Relaxed structures from a DFT study of the Σ35 (513)[11-2] symmetric tilt grain boundary in bcc Mo

They can include metastable forms and reference structures, such as a clean host or a free molecule. Learned potentials proposed many of the starting structures, and made any amorphous part.

One form of the boundary (Mo94), relaxed in r2SCAN:
94
Lattice="7.7178 0 0 -1.2863 7.6098 0 0 0 25.6217" pbc="T T T"
Mo 5.116 3.772 0.018
Mo 6.418 1.325 0.276
Mo 6.413 6.587 0.614
Mo -0.004 4.215 0.816
Mo 1.25 1.826 1.077
Mo 1.27 7.034 1.361
Mo 2.548 4.672 1.68
Mo 3.817 2.263 1.87
Mo 3.836 7.395 2.238
Mo 5.128 4.995 2.375
Mo 6.369 2.532 2.477
Mo -0.008 0.299 3.08
Mo 0.045 5.673 3.314
Mo 1.273 3.335 3.492
Mo 2.604 0.864 3.559
Mo 6.485 3.476 4.654
Mo 5.163 5.97 4.698
Mo 5.188 0.756 4.766
Mo 3.856 3.026 5.041
Mo 2.57 5.37 5.142
Mo 2.59 0.064 5.828
Mo 1.321 2.484 5.95
Mo 0.075 4.96 6.199
Mo 6.438 7.351 6.439
Mo 6.447 2.109 6.79
Mo 5.111 4.544 7.011
Mo 3.866 6.905 7.254
Mo 3.891 1.7 7.521
Mo 2.603 4.073 7.731
Mo 1.323 6.446 8.049
Mo 1.299 1.257 8.341
Mo 0.019 3.644 8.592
Mo 6.444 6.041 8.84
Mo 6.449 0.812 9.124
Mo 5.161 3.219 9.388
Mo 3.875 5.604 9.657
Mo 3.877 0.385 9.922
Mo 2.595 2.769 10.176
Mo 1.309 5.155 10.444
Mo 0.024 7.56 10.716
Mo 0.018 2.331 10.992
Mo 6.454 4.718 11.237
Mo 5.163 7.109 11.511
Mo 5.163 1.891 11.796
Mo 3.882 4.281 12.046
Mo 2.599 6.681 12.316
Mo 2.598 1.465 12.591
Mo 1.315 3.838 12.829
Mo 0.014 6.285 13.087
Mo 0.019 1.023 13.425
Mo 6.435 3.395 13.627
Mo 5.181 5.784 13.888
Mo 5.161 0.576 14.172
Mo 3.883 2.938 14.491
Mo 2.615 5.347 14.681
Mo 2.595 0.215 15.049
Mo 1.303 2.615 15.186
Mo 0.063 5.078 15.288
Mo 6.44 7.31 15.891
Mo 6.386 1.937 16.125
Mo 5.158 4.275 16.303
Mo 3.828 6.746 16.37
Mo 1.269 1.64 17.509
Mo -0.054 4.134 17.465
Mo 1.244 6.854 17.577
Mo 2.575 4.583 17.852
Mo 3.861 2.24 17.953
Mo 3.842 7.546 18.639
Mo 5.111 5.125 18.761
Mo 6.356 2.65 19.01
Mo -0.007 0.259 19.25
Mo -0.015 5.5 19.601
Mo 1.321 3.065 19.822
Mo 2.565 0.704 20.065
Mo 2.54 5.91 20.332
Mo 3.829 3.537 20.542
Mo 5.108 1.164 20.86
Mo 5.133 6.353 21.152
Mo 6.413 3.966 21.403
Mo -0.012 1.569 21.651
Mo -0.017 6.798 21.935
Mo 1.27 4.391 22.199
Mo 2.556 2.006 22.468
Mo 2.554 7.225 22.733
Mo 3.837 4.84 22.987
Mo 5.122 2.455 23.255
Mo 6.408 0.05 23.527
Mo 6.414 5.279 23.803
Mo -0.022 2.892 24.048
Mo 1.269 0.501 24.322
Mo 1.268 5.719 24.607
Mo 2.55 3.329 24.857
Mo 3.833 0.929 25.127
Mo 3.834 6.145 25.402

One form of the boundary (Mo94), relaxed in r2SCAN:
94
Lattice="7.7178 0 0 -1.2863 7.6098 0 0 0 25.6065" pbc="T T T"
Mo 4.519 5.792 0.033
Mo 5.802 3.404 0.314
Mo 7.095 1.008 0.595
Mo -0.621 6.23 0.843
Mo 0.664 3.85 1.106
Mo 1.951 1.446 1.376
Mo 1.95 6.667 1.666
Mo 3.236 4.286 1.902
Mo 4.515 1.888 2.17
Mo 4.521 7.11 2.446
Mo 5.803 4.703 2.704
Mo 7.079 2.325 2.984
Mo -0.628 7.544 3.235
Mo 0.651 5.148 3.49
Mo 1.964 2.731 3.739
Mo 3.248 0.35 4.095
Mo 3.251 5.594 4.311
Mo 4.508 3.187 4.585
Mo 5.745 0.821 4.814
Mo 5.807 5.997 5.029
Mo 7.085 3.638 5.369
Mo 0.742 1.257 5.616
Mo 0.726 6.398 5.894
Mo 1.969 3.902 5.956
Mo 3.221 6.931 6.869
Mo 5.814 2.22 7.116
Mo 4.555 4.668 7.068
Mo 5.886 7.354 7.14
Mo 3.171 1.9 7.538
Mo 1.936 4.591 8.239
Mo 0.617 6.971 8.395
Mo 0.667 1.714 8.57
Mo -0.669 4.008 8.755
Mo 5.724 6.296 9.302
Mo 5.74 1.12 9.418
Mo 4.479 3.515 9.587
Mo 3.181 5.97 9.938
Mo 3.208 0.752 10.159
Mo 1.922 3.123 10.435
Mo 0.605 5.529 10.76
Mo 0.625 0.323 11.016
Mo 7.049 2.696 11.217
Mo 5.773 5.053 11.529
Mo 4.472 7.487 11.807
Mo 4.478 2.252 12.033
Mo 3.195 4.636 12.31
Mo 1.906 7.034 12.59
Mo 1.912 1.818 12.837
Mo 0.63 4.206 13.117
Mo -0.664 6.602 13.398
Mo 7.052 1.38 13.646
Mo 5.767 3.759 13.909
Mo 4.481 6.164 14.18
Mo 4.481 0.943 14.47
Mo 3.196 3.324 14.705
Mo 1.917 5.722 14.973
Mo 1.91 0.499 15.25
Mo 0.629 2.907 15.507
Mo -0.647 5.285 15.787
Mo 7.059 0.066 16.038
Mo 5.781 2.462 16.293
Mo 4.467 4.879 16.542
Mo 3.184 7.259 16.898
Mo 3.18 2.016 17.114
Mo 1.924 4.423 17.389
Mo 0.687 6.789 17.618
Mo 0.624 1.613 17.832
Mo -0.654 3.972 18.172
Mo 5.69 6.353 18.419
Mo 5.705 1.211 18.697
Mo 4.462 3.708 18.759
Mo 3.21 0.679 19.672
Mo 0.545 0.256 19.943
Mo 1.877 2.942 19.871
Mo 0.618 5.39 19.919
Mo 3.261 5.71 20.341
Mo 4.496 3.019 21.042
Mo 5.815 0.638 21.198
Mo 5.764 5.896 21.373
Mo 7.1 3.602 21.559
Mo 0.707 1.314 22.106
Mo 0.692 6.49 22.221
Mo 1.952 4.095 22.39
Mo 3.25 1.64 22.742
Mo 3.224 6.858 22.962
Mo 4.51 4.487 23.239
Mo 5.826 2.081 23.563
Mo 5.807 7.287 23.819
Mo -0.618 4.914 24.02
Mo 0.659 2.557 24.332
Mo 1.959 0.123 24.61
Mo 1.953 5.358 24.836
Mo 3.237 2.973 25.113
Mo 4.526 0.576 25.393

One form of the boundary (Mo190), relaxed in r2SCAN:
190
Lattice="9.0041 -7.6098 0 6.4315 7.6098 0 0 0 25.8916" pbc="T T T"
Mo 6.459 1.404 0.225
Mo 7.743 -6.237 0.261
Mo 7.755 -0.974 0.565
Mo 6.429 6.642 0.568
Mo 9.045 -3.349 0.784
Mo 7.736 4.269 0.768
Mo 10.28 -5.741 1.035
Mo 9.011 1.866 1.044
Mo 2.53 -0.493 1.246
Mo 10.301 -0.533 1.361
Mo 3.872 -2.936 1.481
Mo 11.577 -2.891 1.669
Mo 11.579 2.299 1.849
Mo 3.846 2.322 1.85
Mo 5.218 -0.071 2.064
Mo 12.874 -0.164 2.231
Mo 6.474 -2.554 2.316
Mo 6.44 2.618 2.44
Mo 5.143 5.038 2.367
Mo 7.7 -5.011 2.465
Mo 9.01 -7.293 3.092
Mo 7.724 0.355 3.113
Mo 7.707 5.614 3.222
Mo 9.06 -1.93 3.311
Mo 10.282 -4.25 3.5
Mo 2.583 0.929 3.548
Mo 9.053 3.349 3.491
Mo 3.907 -1.548 3.587
Mo 10.339 0.912 3.567
Mo 7.717 -4.102 4.676
Mo 6.421 -1.637 4.724
Mo 6.493 3.447 4.678
Mo 5.132 5.959 4.733
Mo 12.896 0.729 4.808
Mo 5.189 0.731 4.879
Mo 3.843 2.991 5.083
Mo 11.559 -2.266 5.203
Mo 11.555 2.951 5.158
Mo 3.797 -2.439 5.762
Mo 10.276 0.027 5.847
Mo 2.565 0.025 5.855
Mo 10.29 -5.153 5.982
Mo 8.992 2.423 5.991
Mo 9.039 -2.686 6.254
Mo 7.681 4.907 6.34
Mo 7.69 -0.294 6.516
Mo 6.415 7.318 6.495
Mo 7.714 -5.536 6.832
Mo 6.411 2.07 6.854
Mo 6.404 -3.125 7.13
Mo 5.079 4.497 7.066
Mo 12.84 -0.747 7.311
Mo 5.149 -0.739 7.39
Mo 3.846 1.645 7.58
Mo 11.58 1.636 7.583
Mo 11.575 -3.584 7.783
Mo 10.279 3.977 7.945
Mo 10.297 -1.211 8.1
Mo 2.547 -1.178 8.186
Mo 1.271 1.213 8.408
Mo 8.981 1.187 8.414
Mo 9.004 -4.017 8.662
Mo 7.684 3.587 8.688
Mo 7.712 -1.625 8.936
Mo 6.401 5.995 8.93
Mo 6.41 0.769 9.214
Mo 14.143 0.758 9.18
Mo 6.434 -4.453 9.473
Mo 5.115 3.17 9.472
Mo 12.844 -2.062 9.723
Mo 5.13 -2.057 9.773
Mo 3.84 0.34 10.019
Mo 11.569 0.322 9.991
Mo 2.566 2.714 10.252
Mo 10.276 2.703 10.272
Mo 10.291 -2.513 10.511
Mo 8.975 5.114 10.558
Mo 1.273 -0.094 10.818
Mo 8.993 -0.112 10.79
Mo 9.001 -5.335 11.074
Mo 7.691 2.277 11.082
Mo 7.715 -2.944 11.318
Mo 6.413 4.664 11.328
Mo 14.144 -0.563 11.575
Mo 6.412 -0.542 11.614
Mo 12.868 1.823 11.85
Mo 5.118 1.841 11.898
Mo 5.135 -3.368 12.122
Mo 3.846 4.23 12.141
Mo 3.845 -0.977 12.427
Mo 11.577 -1 12.384
Mo 10.276 1.401 12.635
Mo 2.575 1.415 12.699
Mo 10.3 -3.829 12.915
Mo 8.986 3.794 12.919
Mo 8.977 -1.404 13.171
Mo 7.693 6.237 13.207
Mo 9.006 -6.642 13.514
Mo 7.681 0.974 13.511
Mo 7.7 -4.269 13.714
Mo 6.391 3.349 13.73
Mo 6.424 -1.866 13.99
Mo 5.155 5.741 13.981
Mo 12.906 0.493 14.191
Mo 5.135 0.533 14.306
Mo 11.564 2.936 14.427
Mo 3.858 2.891 14.615
Mo 3.856 -2.299 14.795
Mo 11.59 -2.322 14.796
Mo 10.218 0.071 15.009
Mo 2.562 0.164 15.176
Mo 10.292 -5.038 15.313
Mo 8.962 2.554 15.261
Mo 8.996 -2.618 15.385
Mo 7.735 5.011 15.411
Mo 6.425 7.293 16.037
Mo 7.712 -0.355 16.059
Mo 7.728 -5.614 16.168
Mo 6.376 1.93 16.257
Mo 6.383 -3.349 16.437
Mo 5.154 4.25 16.446
Mo 5.097 -0.912 16.513
Mo 12.852 -0.929 16.494
Mo 11.529 1.548 16.533
Mo 8.942 -3.447 17.624
Mo 7.719 4.102 17.622
Mo 10.304 -5.959 17.679
Mo 9.014 1.637 17.67
Mo 2.54 -0.729 17.754
Mo 10.246 -0.731 17.825
Mo 11.593 -2.991 18.029
Mo 3.88 -2.951 18.104
Mo 3.877 2.266 18.149
Mo 11.639 2.439 18.708
Mo 5.16 -0.027 18.793
Mo 12.871 -0.025 18.801
Mo 6.443 -2.423 18.936
Mo 5.146 5.153 18.928
Mo 6.396 2.686 19.199
Mo 7.755 -4.907 19.286
Mo 9.021 -7.318 19.441
Mo 7.745 0.294 19.462
Mo 9.024 -2.07 19.799
Mo 7.722 5.536 19.778
Mo 10.357 -4.497 20.012
Mo 9.031 3.125 20.075
Mo 2.595 0.747 20.256
Mo 10.286 0.739 20.336
Mo 3.856 -1.636 20.529
Mo 11.59 -1.645 20.525
Mo 3.861 3.584 20.729
Mo 5.156 -3.977 20.89
Mo 5.138 1.211 21.046
Mo 12.888 1.178 21.132
Mo 6.455 -1.187 21.36
Mo 14.165 -1.213 21.353
Mo 7.752 -3.587 21.634
Mo 6.431 4.017 21.608
Mo 9.035 -5.995 21.876
Mo 7.724 1.625 21.882
Mo 1.292 -0.758 22.126
Mo 9.026 -0.769 22.16
Mo 10.32 -3.17 22.418
Mo 9.002 4.453 22.419
Mo 2.592 2.062 22.669
Mo 10.305 2.057 22.719
Mo 3.866 -0.322 22.937
Mo 11.596 -0.34 22.965
Mo 5.16 -2.703 23.217
Mo 12.87 -2.714 23.198
Mo 6.461 -5.114 23.503
Mo 5.145 2.513 23.457
Mo 6.443 0.112 23.736
Mo 14.163 0.094 23.764
Mo 7.744 -2.277 24.028
Mo 6.434 5.335 24.019
Mo 9.023 -4.664 24.274
Mo 7.72 2.944 24.264
Mo 1.292 0.563 24.52
Mo 9.024 0.542 24.559
Mo 2.568 -1.823 24.796
Mo 10.318 -1.841 24.844
Mo 11.59 -4.23 25.087
Mo 10.3 3.368 25.068
Mo 3.859 1 25.33
Mo 11.591 0.977 25.373
Mo 5.16 -1.401 25.581
Mo 12.861 -1.415 25.644
Mo 6.45 -3.794 25.864
Mo 5.135 3.829 25.861

One form of the boundary (Mo92), relaxed in r2SCAN:
92
Lattice="7.7178 0 0 -1.2863 7.6098 0 0 0 25.0406" pbc="T T T"
Mo 5.134 5.545 0.024
Mo 6.418 3.145 0.286
Mo -0.024 0.75 0.547
Mo -0.023 5.976 0.808
Mo 1.253 3.582 1.059
Mo 2.542 1.158 1.308
Mo 2.556 6.425 1.62
Mo 3.841 4.056 1.836
Mo 5.133 1.633 2.126
Mo 5.156 6.893 2.434
Mo 6.424 4.486 2.706
Mo -0.086 2.017 3.03
Mo -0.063 7.255 3.23
Mo 1.24 4.846 3.367
Mo 2.507 2.379 3.521
Mo 3.954 0.178 4.078
Mo 3.97 5.537 4.225
Mo 5.224 3.019 4.386
Mo 1.368 0.859 5.602
Mo 0.072 3.191 5.604
Mo 2.761 3.609 5.558
Mo 1.355 6.042 5.584
Mo 6.425 5.541 5.88
Mo 6.422 0.341 6.031
Mo 5.185 2.625 6.798
Mo 3.966 5.191 7.04
Mo 2.641 7.534 7.198
Mo 2.555 2.246 7.618
Mo 1.255 4.696 7.814
Mo -0.04 7.087 7.986
Mo -0.012 1.845 8.214
Mo 6.476 4.256 8.489
Mo 5.198 6.658 8.738
Mo 5.181 1.406 9.069
Mo 3.879 3.834 9.378
Mo 2.577 6.215 9.607
Mo 2.57 0.978 9.892
Mo 1.29 3.389 10.15
Mo 0.006 5.78 10.4
Mo 0.014 0.554 10.665
Mo 6.452 2.943 10.926
Mo 5.172 5.34 11.185
Mo 5.168 0.119 11.455
Mo 3.881 2.502 11.728
Mo 2.587 4.894 11.998
Mo 1.3 7.286 12.266
Mo 1.298 2.065 12.544
Mo 0.013 4.465 12.806
Mo 6.456 6.859 13.068
Mo 6.454 1.634 13.329
Mo 5.178 4.028 13.579
Mo 3.889 6.452 13.829
Mo 3.876 1.185 14.14
Mo 2.59 3.554 14.356
Mo 1.298 5.977 14.647
Mo 1.276 0.717 14.954
Mo 0.008 3.124 15.227
Mo 6.517 5.593 15.55
Mo 6.494 0.354 15.75
Mo 5.192 2.763 15.887
Mo 3.925 5.231 16.041
Mo 2.477 7.432 16.599
Mo 2.461 2.073 16.745
Mo 1.208 4.591 16.906
Mo 5.076 1.568 18.105
Mo 3.671 4 18.078
Mo 6.359 4.419 18.125
Mo 5.063 6.751 18.122
Mo 0.007 2.069 18.4
Mo 0.009 7.268 18.552
Mo 1.247 4.985 19.318
Mo 2.465 2.418 19.56
Mo 3.79 0.075 19.718
Mo 3.877 5.364 20.139
Mo 5.177 2.914 20.335
Mo 6.471 0.523 20.507
Mo 6.443 5.765 20.735
Mo -0.044 3.354 21.009
Mo 1.234 0.952 21.259
Mo 1.251 6.204 21.59
Mo 2.553 3.776 21.898
Mo 3.854 1.395 22.127
Mo 3.861 6.632 22.412
Mo 5.141 4.221 22.67
Mo 6.426 1.83 22.92
Mo 6.417 7.056 23.185
Mo -0.02 4.667 23.446
Mo 1.259 2.27 23.705
Mo 1.264 7.491 23.975
Mo 2.551 5.108 24.248
Mo 3.844 2.716 24.518
Mo 5.131 0.323 24.787

One form of the boundary (Mo190), relaxed in r2SCAN:
190
Lattice="15.4356 0 0 -1.2863 7.6098 0 0 0 25.8664" pbc="T T T"
Mo 3.888 3.081 0.158
Mo 11.593 3.076 0.24
Mo 5.171 0.693 0.426
Mo 12.872 0.686 0.497
Mo 5.167 5.918 0.704
Mo 12.876 5.907 0.749
Mo 6.463 3.506 0.982
Mo 14.158 3.494 1.001
Mo 0.008 1.122 1.261
Mo 7.748 1.128 1.278
Mo 0.022 6.336 1.491
Mo 7.748 6.36 1.523
Mo 1.306 3.952 1.732
Mo 9.047 3.933 1.855
Mo 2.619 1.521 2.006
Mo 10.341 1.572 2.188
Mo 2.618 6.763 2.349
Mo 10.339 6.783 2.422
Mo 3.901 4.387 2.546
Mo 11.576 4.376 2.688
Mo 5.171 1.982 2.824
Mo 12.827 2.015 2.921
Mo 5.121 7.237 3.065
Mo 12.829 7.228 3.098
Mo 6.433 4.789 3.287
Mo 14.166 4.785 3.296
Mo 0.029 2.429 3.636
Mo 7.777 2.447 3.724
Mo 1.393 0.048 3.854
Mo 9.097 0.088 3.906
Mo 1.35 5.148 4.106
Mo 9.027 5.167 4.134
Mo 2.617 2.736 4.202
Mo 3.863 0.445 4.948
Mo 10.299 2.893 4.866
Mo 11.571 0.493 5.014
Mo 3.877 5.705 5.075
Mo 14.22 1.018 5.345
Mo 5.201 3.427 5.32
Mo 12.917 3.444 5.323
Mo 11.614 5.772 5.305
Mo 6.441 1.008 5.355
Mo 14.281 6.149 5.378
Mo 6.511 6.157 5.386
Mo 2.596 3.415 6.482
Mo 9.041 5.75 6.544
Mo 1.288 5.87 6.57
Mo 9.065 0.6 6.719
Mo 1.355 0.6 6.757
Mo 7.782 2.862 6.868
Mo 0 2.826 6.971
Mo 6.366 5.067 7.496
Mo 14.064 5.062 7.483
Mo 5.107 7.545 7.642
Mo 12.814 7.509 7.597
Mo 12.797 2.311 7.727
Mo 5.119 2.33 7.799
Mo 11.471 4.689 7.93
Mo 3.817 4.805 8.149
Mo 10.268 7.162 8.261
Mo 2.557 7.209 8.351
Mo 10.281 1.961 8.516
Mo 2.563 1.96 8.664
Mo 8.983 4.319 8.839
Mo 1.235 4.366 8.945
Mo 7.703 6.748 9.155
Mo -0.023 6.753 9.182
Mo -0.034 1.507 9.389
Mo 7.701 1.505 9.373
Mo 6.409 3.855 9.708
Mo 14.11 3.85 9.688
Mo 12.821 6.277 9.933
Mo 5.112 6.294 9.983
Mo 12.827 1.05 10.164
Mo 5.118 1.071 10.231
Mo 11.537 3.439 10.429
Mo 3.826 3.457 10.514
Mo 10.266 5.832 10.685
Mo 2.54 5.86 10.777
Mo 2.548 0.635 11.028
Mo 10.266 0.625 10.957
Mo 8.987 3.012 11.238
Mo 1.26 3.029 11.293
Mo 7.694 5.41 11.533
Mo -0.03 5.418 11.566
Mo -0.025 0.192 11.808
Mo 7.692 0.191 11.802
Mo 14.124 2.569 12.046
Mo 6.399 2.577 12.082
Mo 12.829 4.966 12.308
Mo 5.107 4.978 12.369
Mo 11.543 7.368 12.57
Mo 3.827 7.367 12.65
Mo 11.552 2.138 12.833
Mo 3.832 2.146 12.918
Mo 10.261 4.529 13.091
Mo 2.557 4.534 13.173
Mo 1.277 6.923 13.43
Mo 8.979 6.916 13.359
Mo 8.982 1.692 13.637
Mo 1.273 1.703 13.682
Mo -0.008 4.115 13.934
Mo 7.687 4.104 13.915
Mo 6.402 6.482 14.211
Mo 14.141 6.487 14.195
Mo 14.127 1.274 14.424
Mo 6.402 1.25 14.456
Mo 12.843 3.658 14.666
Mo 5.102 3.677 14.788
Mo 11.53 6.089 14.94
Mo 3.808 6.038 15.121
Mo 11.531 0.847 15.282
Mo 3.811 0.827 15.356
Mo 10.248 3.223 15.479
Mo 2.573 3.233 15.622
Mo 8.979 5.628 15.758
Mo 1.322 5.595 15.855
Mo 1.32 0.382 16.031
Mo 9.029 0.373 15.998
Mo -0.016 2.825 16.229
Mo 7.716 2.821 16.22
Mo 14.12 5.181 16.569
Mo 6.373 5.163 16.657
Mo 5.052 7.522 16.839
Mo 12.756 7.562 16.787
Mo 12.799 2.462 17.04
Mo 5.122 2.443 17.067
Mo 11.532 4.874 17.135
Mo 3.85 4.717 17.799
Mo 2.578 7.117 17.948
Mo 10.286 7.165 17.881
Mo 10.272 1.905 18.008
Mo 2.535 1.838 18.238
Mo -0.132 1.461 18.311
Mo 7.638 1.453 18.32
Mo 1.232 4.165 18.256
Mo 8.948 4.183 18.253
Mo -0.071 6.592 18.278
Mo 7.708 6.601 18.288
Mo 11.554 4.195 19.415
Mo 12.861 1.74 19.503
Mo 5.108 1.86 19.477
Mo 5.084 7.01 19.652
Mo 12.794 7.01 19.69
Mo 6.367 4.748 19.801
Mo 14.149 4.784 19.904
Mo 0.085 2.548 20.416
Mo 7.784 2.543 20.429
Mo 1.335 0.101 20.53
Mo 9.042 0.064 20.575
Mo 1.352 5.299 20.66
Mo 9.031 5.28 20.732
Mo 2.679 2.921 20.863
Mo 10.332 2.805 21.082
Mo 3.881 0.448 21.195
Mo 11.592 0.401 21.284
Mo 3.869 5.649 21.449
Mo 11.586 5.65 21.597
Mo 5.166 3.291 21.772
Mo 12.914 3.244 21.878
Mo 6.446 0.862 22.088
Mo 14.173 0.856 22.115
Mo 6.448 6.105 22.306
Mo 14.183 6.103 22.322
Mo 0.039 3.76 22.621
Mo 7.74 3.755 22.641
Mo 1.328 1.333 22.866
Mo 9.037 1.316 22.916
Mo 1.322 6.56 23.097
Mo 9.031 6.539 23.164
Mo 2.612 4.171 23.362
Mo 10.323 4.152 23.447
Mo 3.884 1.778 23.619
Mo 11.609 1.749 23.71
Mo 3.883 6.985 23.89
Mo 11.601 6.974 23.961
Mo 5.162 4.598 24.171
Mo 12.889 4.581 24.226
Mo 6.455 2.199 24.466
Mo 14.179 2.192 24.499
Mo 6.457 7.419 24.735
Mo 14.174 7.418 24.742
Mo 0.025 5.04 24.979
Mo 7.75 5.033 25.016
Mo 1.32 2.644 25.242
Mo 9.042 2.632 25.302
Mo 2.607 0.242 25.503
Mo 10.322 0.243 25.583
Mo 2.597 5.472 25.766
Mo 10.318 5.464 25.851

The cleaved cell (Mo94), relaxed in r2SCAN:
94
Lattice="7.7178 0 0 -1.2863 7.6098 0 0 0 38.6217" pbc="T T F"
Mo 6.397 3.455 7.019
Mo 5.144 5.77 7.263
Mo 5.122 0.582 7.468
Mo 3.916 2.971 7.686
Mo 2.631 5.349 7.922
Mo 2.626 0.158 8.188
Mo 1.341 2.562 8.415
Mo 0.027 4.959 8.617
Mo 6.459 7.341 8.885
Mo 6.466 2.144 9.15
Mo 5.145 4.55 9.462
Mo 3.876 6.939 9.713
Mo 3.878 1.718 9.982
Mo 2.579 4.104 10.227
Mo 1.298 6.508 10.483
Mo 1.294 1.287 10.759
Mo 0.01 3.681 11.038
Mo 6.453 6.07 11.3
Mo 6.454 0.84 11.583
Mo 5.169 3.224 11.858
Mo 3.876 5.615 12.12
Mo 3.875 0.39 12.379
Mo 2.589 2.779 12.638
Mo 1.309 5.172 12.904
Mo 0.026 7.577 13.175
Mo 0.03 2.342 13.445
Mo 6.461 4.734 13.699
Mo 5.168 7.128 13.965
Mo 5.167 1.913 14.25
Mo 3.885 4.303 14.504
Mo 2.602 6.703 14.774
Mo 2.608 1.484 15.044
Mo 1.323 3.857 15.286
Mo 0.018 6.303 15.537
Mo 0.023 1.04 15.878
Mo 6.44 3.41 16.076
Mo 5.185 5.799 16.344
Mo 5.166 0.591 16.625
Mo 3.894 2.95 16.951
Mo 2.623 5.36 17.14
Mo 2.598 0.232 17.511
Mo 1.309 2.63 17.641
Mo 0.07 5.091 17.741
Mo 6.45 7.318 18.338
Mo 6.399 1.942 18.587
Mo 5.171 4.291 18.754
Mo 3.835 6.769 18.827
Mo -0.051 4.154 19.919
Mo 1.273 1.655 19.963
Mo 1.255 6.863 20.026
Mo 2.583 4.586 20.304
Mo 3.865 2.238 20.393
Mo 3.843 7.552 21.098
Mo 5.109 5.132 21.213
Mo 6.352 2.66 21.459
Mo -0.002 0.266 21.694
Mo -0.012 5.511 22.056
Mo 1.323 3.075 22.27
Mo 2.565 0.715 22.523
Mo 2.539 5.92 22.785
Mo 3.828 3.546 23.004
Mo 5.112 1.177 23.314
Mo 5.137 6.362 23.605
Mo 6.417 3.979 23.854
Mo -0.015 1.584 24.101
Mo -0.02 6.816 24.385
Mo 1.271 4.401 24.654
Mo 2.559 2.016 24.911
Mo 2.564 7.232 25.18
Mo 3.84 4.846 25.438
Mo 5.121 2.456 25.71
Mo 6.4 0.062 25.977
Mo 6.405 5.274 26.247
Mo -0.025 2.892 26.501
Mo 1.268 0.504 26.759
Mo 1.268 5.726 27.034
Mo 2.553 3.347 27.318
Mo 3.824 0.959 27.581
Mo 3.825 6.174 27.862
Mo 5.114 3.784 28.131
Mo 6.395 1.383 28.39
Mo 6.409 6.604 28.636
Mo -0.025 4.214 28.908
Mo 1.246 1.827 29.155
Mo 1.277 7.031 29.471
Mo 2.558 4.618 29.734
Mo 3.842 2.234 30.005
Mo 3.873 7.444 30.194
Mo 5.158 5.043 30.435
Mo 6.448 2.626 30.693
Mo 0.015 0.248 30.932
Mo -0.066 5.47 31.15
Mo 1.245 3.042 31.356
Mo 2.49 0.736 31.602

The cleaved cell (Mo94), relaxed in r2SCAN:
94
Lattice="7.7178 0 0 -1.2863 7.6098 0 0 0 38.6217" pbc="T T F"
Mo 5.255 1.825 6.824
Mo 2.655 1.487 7.445
Mo 1.293 3.777 7.702
Mo -0.036 6.235 7.936
Mo 0.042 0.979 8.056
Mo 6.439 3.356 8.345
Mo 5.219 5.788 8.617
Mo 5.205 0.57 8.863
Mo 3.866 3.011 9.065
Mo 2.596 5.368 9.369
Mo 2.604 0.187 9.623
Mo 1.285 2.578 9.892
Mo 0.037 4.983 10.179
Mo 6.442 7.347 10.449
Mo 6.45 2.129 10.718
Mo 5.176 4.54 10.945
Mo 3.869 6.897 11.26
Mo 3.875 1.696 11.507
Mo 2.602 4.083 11.761
Mo 1.304 6.468 12.047
Mo 1.315 1.244 12.316
Mo 0.032 3.634 12.581
Mo 6.46 6.022 12.842
Mo 6.452 0.802 13.108
Mo 5.167 3.201 13.373
Mo 3.887 5.597 13.63
Mo 3.894 0.382 13.922
Mo 2.609 2.767 14.174
Mo 1.321 5.161 14.426
Mo 0.031 7.567 14.701
Mo 0.029 2.338 14.973
Mo 6.462 4.721 15.225
Mo 5.181 7.11 15.498
Mo 5.18 1.89 15.779
Mo 3.895 4.276 16.035
Mo 2.611 6.675 16.295
Mo 2.608 1.464 16.576
Mo 1.323 3.835 16.819
Mo 0.032 6.281 17.074
Mo 0.029 1.011 17.407
Mo 6.451 3.386 17.616
Mo 5.195 5.776 17.872
Mo 5.171 0.572 18.159
Mo 3.899 2.933 18.477
Mo 2.627 5.342 18.673
Mo 2.614 0.208 19.026
Mo 1.323 2.611 19.174
Mo 0.072 5.077 19.277
Mo 6.457 7.309 19.86
Mo 6.402 1.924 20.103
Mo 5.179 4.264 20.284
Mo 3.855 6.729 20.353
Mo -0.033 4.108 21.445
Mo 1.289 1.622 21.488
Mo 1.257 6.833 21.547
Mo 2.595 4.562 21.828
Mo 3.877 2.222 21.94
Mo 3.858 7.534 22.617
Mo 5.129 5.108 22.749
Mo 6.372 2.635 22.995
Mo 0.011 0.243 23.239
Mo 0.007 5.488 23.575
Mo 1.342 3.054 23.806
Mo 2.582 0.692 24.042
Mo 2.553 5.898 24.304
Mo 3.842 3.524 24.524
Mo 5.123 1.144 24.846
Mo 5.152 6.331 25.117
Mo 6.439 3.938 25.375
Mo 0.006 1.543 25.633
Mo -0.003 6.77 25.918
Mo 1.277 4.364 26.175
Mo 2.563 1.98 26.438
Mo 2.566 7.208 26.702
Mo 3.857 4.824 26.951
Mo 5.139 2.446 27.224
Mo 6.424 0.064 27.509
Mo 6.414 5.28 27.784
Mo -0.018 2.889 28.058
Mo 1.27 0.494 28.323
Mo 1.267 5.702 28.585
Mo 2.566 3.313 28.832
Mo 3.85 0.924 29.103
Mo 3.835 6.145 29.347
Mo 5.151 3.738 29.661
Mo 6.429 1.328 29.935
Mo 6.428 6.552 30.196
Mo 0.025 4.145 30.395
Mo 1.313 1.757 30.623
Mo 1.315 6.941 30.887
Mo 2.608 4.563 31.127
Mo 3.815 2.177 31.344
Mo 3.829 7.363 31.554
Mo 5.075 5.056 31.798
